Relaxed surfaces of AgSm5S8 (I-4)

Miller indices refer to the conventional cell with roughly a = 8.5 Å, c = 8.5 Å. A slab's termination, or an adsorbate's site, needn't be the most stable one. Unless it was free, the lattice is the bulk crystal's, which may come from another functional.

A (100) slab (4 Ag, 32 S and 20 Sm atoms), relaxed in PBEsol with the first 24 atoms held:
56
Lattice="8.3074 0 0 0 16.8168 0 0 0 23.7674" pbc="T T F"
S 7.72 0.379 10.401
S 4.805 1.567 10.382
S 7.72 8.787 10.401
S 4.805 9.975 10.382
Sm 2.068 1.109 10.799
Sm 2.068 9.517 10.799
S 2.652 6.842 11.233
S 2.652 15.25 11.233
S 1.483 3.825 11.296
S 1.483 12.234 11.296
Ag 4.154 4.204 11.884
Sm 0 6.306 11.884
Ag 4.154 12.613 11.884
Sm 0 14.715 11.884
S 6.825 3.825 12.471
S 5.656 6.842 12.535
S 6.825 12.234 12.471
S 5.656 15.25 12.535
Sm 6.239 1.109 12.968
Sm 6.239 9.517 12.968
S 0.587 0.379 13.367
S 3.503 1.567 13.386
S 0.587 8.787 13.367
S 3.503 9.975 13.386
S 3.531 7.273 7.673
Ag 2.296 9.208 7.764
Sm 3.831 2.017 7.913
S 1.099 11.141 8.228
S 3.212 16.288 8.153
S 1.385 2.702 8.31
S 4.796 4.393 8.868
Sm 2.16 5.347 8.977
Sm 2.141 13.571 8.992
S 7.756 5.762 9.21
S 7.755 14.202 9.217
S 4.718 12.991 9.255
Sm 5.383 7.349 9.732
Sm 7.079 11.557 9.82
Sm 5.349 15.567 9.826
Sm 7.172 3.154 9.867
Sm 1.136 3.154 13.9
Sm 1.228 11.557 13.947
Sm 2.958 15.567 13.942
Sm 2.925 7.349 14.036
S 3.589 12.991 14.513
S 0.551 5.762 14.557
S 0.553 14.202 14.55
Sm 6.147 5.347 14.79
Sm 6.166 13.571 14.776
S 3.511 4.393 14.899
S 6.923 2.702 15.457
S 7.208 11.141 15.539
S 5.096 16.288 15.615
Sm 4.477 2.017 15.854
Ag 6.012 9.208 16.003
S 4.777 7.273 16.094

A (100) slab (4 Ag, 32 S and 20 Sm atoms), relaxed in PBEsol with the first 34 atoms held:
56
Lattice="8.3074 0 0 0 16.8168 0 0 0 23.7674" pbc="T T F"
S 3.531 7.273 6.423
Ag 2.296 9.208 6.514
Sm 3.831 2.017 6.663
S 3.212 16.288 6.903
S 1.099 11.141 6.978
S 1.385 2.702 7.06
S 4.796 4.393 7.618
Sm 2.16 5.347 7.727
Sm 2.141 13.571 7.742
S 7.756 5.762 7.96
S 4.718 12.991 8.005
S 7.755 14.202 7.967
Sm 5.383 7.349 8.482
Sm 7.172 3.154 8.617
Sm 7.079 11.557 8.57
Sm 5.349 15.567 8.576
S 4.805 1.567 9.132
S 4.805 9.975 9.132
S 7.72 0.379 9.151
S 7.72 8.787 9.151
Sm 2.068 1.109 9.549
Sm 2.068 9.517 9.549
S 1.483 3.825 10.046
S 2.652 6.842 9.983
S 1.483 12.234 10.046
S 2.652 15.25 9.983
Ag 4.154 4.204 10.634
Sm 0 6.306 10.634
Ag 4.154 12.613 10.634
Sm 0 14.715 10.634
S 6.825 3.825 11.221
S 6.825 12.234 11.221
S 5.656 6.842 11.285
S 5.656 15.25 11.285
Sm 6.332 1.05 11.635
Sm 6.232 9.593 11.61
S 0.664 0.454 12.096
S 3.561 1.452 12.15
S 0.598 8.784 12.06
S 3.508 9.811 12.142
Sm 1.187 3.159 12.659
Sm 1.254 11.51 12.691
Sm 2.984 15.521 12.704
Sm 2.941 7.262 12.796
S 3.621 12.921 13.216
S 0.562 5.755 13.311
S 0.57 14.181 13.282
Sm 6.168 5.321 13.537
S 3.551 4.328 13.642
Sm 6.184 13.55 13.551
S 6.979 2.657 14.18
S 7.229 11.12 14.28
S 5.095 16.175 14.439
Sm 4.548 1.936 14.58
Ag 6.031 9.167 14.676
S 4.797 7.229 14.851

A (100) slab with CO added as an adsorbate (4 Ag, 1 C, 1 O, 32 S and 20 Sm atoms), relaxed in PBEsol with the first 34 atoms held:
58
Lattice="8.3074 0 0 0 16.8168 0 0 0 23.7674" pbc="T T F"
S 3.531 7.273 6.423
Ag 2.296 9.208 6.514
Sm 3.831 2.017 6.663
S 3.212 16.288 6.903
S 1.099 11.141 6.978
S 1.385 2.702 7.06
S 4.796 4.393 7.618
Sm 2.16 5.347 7.727
Sm 2.141 13.571 7.742
S 7.756 5.762 7.96
S 4.718 12.991 8.005
S 7.755 14.202 7.967
Sm 5.383 7.349 8.482
Sm 7.172 3.154 8.617
Sm 7.079 11.557 8.57
Sm 5.349 15.567 8.576
S 4.805 1.567 9.132
S 4.805 9.975 9.132
S 7.72 0.379 9.151
S 7.72 8.787 9.151
Sm 2.068 1.109 9.549
Sm 2.068 9.517 9.549
S 1.483 3.825 10.046
S 2.652 6.842 9.983
S 1.483 12.234 10.046
S 2.652 15.25 9.983
Ag 4.154 4.204 10.634
Sm 0 6.306 10.634
Ag 4.154 12.613 10.634
Sm 0 14.715 10.634
S 6.825 3.825 11.221
S 6.825 12.234 11.221
S 5.656 6.842 11.285
S 5.656 15.25 11.285
Sm 6.327 1.056 11.639
Sm 6.236 9.587 11.607
S 0.652 0.442 12.101
S 3.544 1.442 12.139
S 0.603 8.787 12.058
S 3.515 9.817 12.143
Sm 1.181 3.156 12.657
Sm 1.264 11.506 12.691
Sm 2.978 15.523 12.688
Sm 2.949 7.259 12.794
S 3.624 12.93 13.231
S 0.572 5.759 13.306
S 0.575 14.178 13.282
Sm 6.181 5.33 13.541
Sm 6.196 13.527 13.544
S 3.566 4.348 13.57
S 7 2.677 14.197
S 7.242 11.114 14.283
S 5.149 16.198 14.399
Sm 4.549 1.965 14.585
Ag 6.038 9.165 14.677
S 4.8 7.23 14.855
C 3.981 0.541 16.696
O 3.804 16.64 17.561

A (100) slab (4 Ag, 32 S and 20 Sm atoms), relaxed in HSE06+D4 with the first 34 atoms held:
56
Lattice="8.3074 0 0 0 16.8168 0 0 0 23.7674" pbc="T T F"
S 3.531 7.273 6.423
Ag 2.296 9.208 6.514
Sm 3.831 2.017 6.663
S 3.212 16.288 6.903
S 1.099 11.141 6.978
S 1.385 2.702 7.06
S 4.796 4.393 7.618
Sm 2.16 5.347 7.727
Sm 2.141 13.571 7.742
S 7.756 5.762 7.96
S 4.718 12.991 8.005
S 7.755 14.202 7.967
Sm 5.383 7.349 8.482
Sm 7.172 3.154 8.617
Sm 7.079 11.557 8.57
Sm 5.349 15.567 8.576
S 4.805 1.567 9.132
S 4.805 9.975 9.132
S 7.72 0.379 9.151
S 7.72 8.787 9.151
Sm 2.068 1.109 9.549
Sm 2.068 9.517 9.549
S 1.483 3.825 10.046
S 2.652 6.842 9.983
S 1.483 12.234 10.046
S 2.652 15.25 9.983
Ag 4.154 4.204 10.634
Sm 0 6.306 10.634
Ag 4.154 12.613 10.634
Sm 0 14.715 10.634
S 6.825 3.825 11.221
S 6.825 12.234 11.221
S 5.656 6.842 11.285
S 5.656 15.25 11.285
Sm 6.228 9.592 11.636
Sm 6.344 1.059 11.683
S 0.682 0.47 12.131
S 0.587 8.796 12.105
S 3.603 1.494 12.241
S 3.522 9.829 12.192
Sm 1.207 3.167 12.732
Sm 1.275 11.528 12.767
Sm 3.01 15.53 12.757
Sm 2.939 7.279 12.873
S 3.637 12.922 13.332
S 0.581 14.225 13.326
S 0.559 5.78 13.367
Sm 6.168 5.33 13.607
Sm 6.214 13.563 13.645
S 3.53 4.34 13.854
S 7.022 2.663 14.291
S 7.331 11.189 14.458
S 5.112 16.151 14.571
Sm 4.568 1.931 14.739
Ag 6.08 9.234 14.807
S 4.815 7.273 14.936
